Relaxed crystal structures

CsReO4 (I41/a), relaxed in r2SCAN:
{"group": "I4_1/a", "origin": 2, "cell": {"a": 6.121, "c": 13.71}, "sites": [["Re", "4a", 0, 0.25, 0.125], ["Cs", "4b", 0, 0.25, 0.625], ["O", "16f", 0.1062, 0.0442, 0.1974]]}

CsAlSiO4 (F-43m), relaxed in r2SCAN:
{"group": "F-43m", "cell": {"a": 7.771}, "sites": [["Al", "4a", 0, 0, 0], ["Si", "4c", 0.25, 0.25, 0.25], ["Cs", "4d", 0.75, 0.75, 0.75], ["O", "16e", 0.1294, 0.1294, 0.1294]]}

Cs2BeSiO4 (F-43m), relaxed in r2SCAN:
{"group": "F-43m", "cell": {"a": 7.732}, "sites": [["Be", "4a", 0, 0, 0], ["Si", "4c", 0.25, 0.25, 0.25], ["Cs", "4b", 0.5, 0.5, 0.5], ["Cs", "4d", 0.75, 0.75, 0.75], ["O", "16e", 0.1269, 0.1269, 0.1269]]}

Cs2BeGeO4 (F-43m), relaxed in r2SCAN:
{"group": "F-43m", "cell": {"a": 7.926}, "sites": [["Be", "4a", 0, 0, 0], ["Ge", "4c", 0.25, 0.25, 0.25], ["Cs", "4b", 0.5, 0.5, 0.5], ["Cs", "4d", 0.75, 0.75, 0.75], ["O", "16e", 0.122, 0.122, 0.122]]}

CsLiMoO4 (F-43m), relaxed in r2SCAN:
{"group": "F-43m", "cell": {"a": 8.414}, "sites": [["Li", "4a", 0, 0, 0], ["Mo", "4c", 0.25, 0.25, 0.25], ["Cs", "4d", 0.75, 0.75, 0.75], ["O", "16e", 0.129, 0.129, 0.129]]}
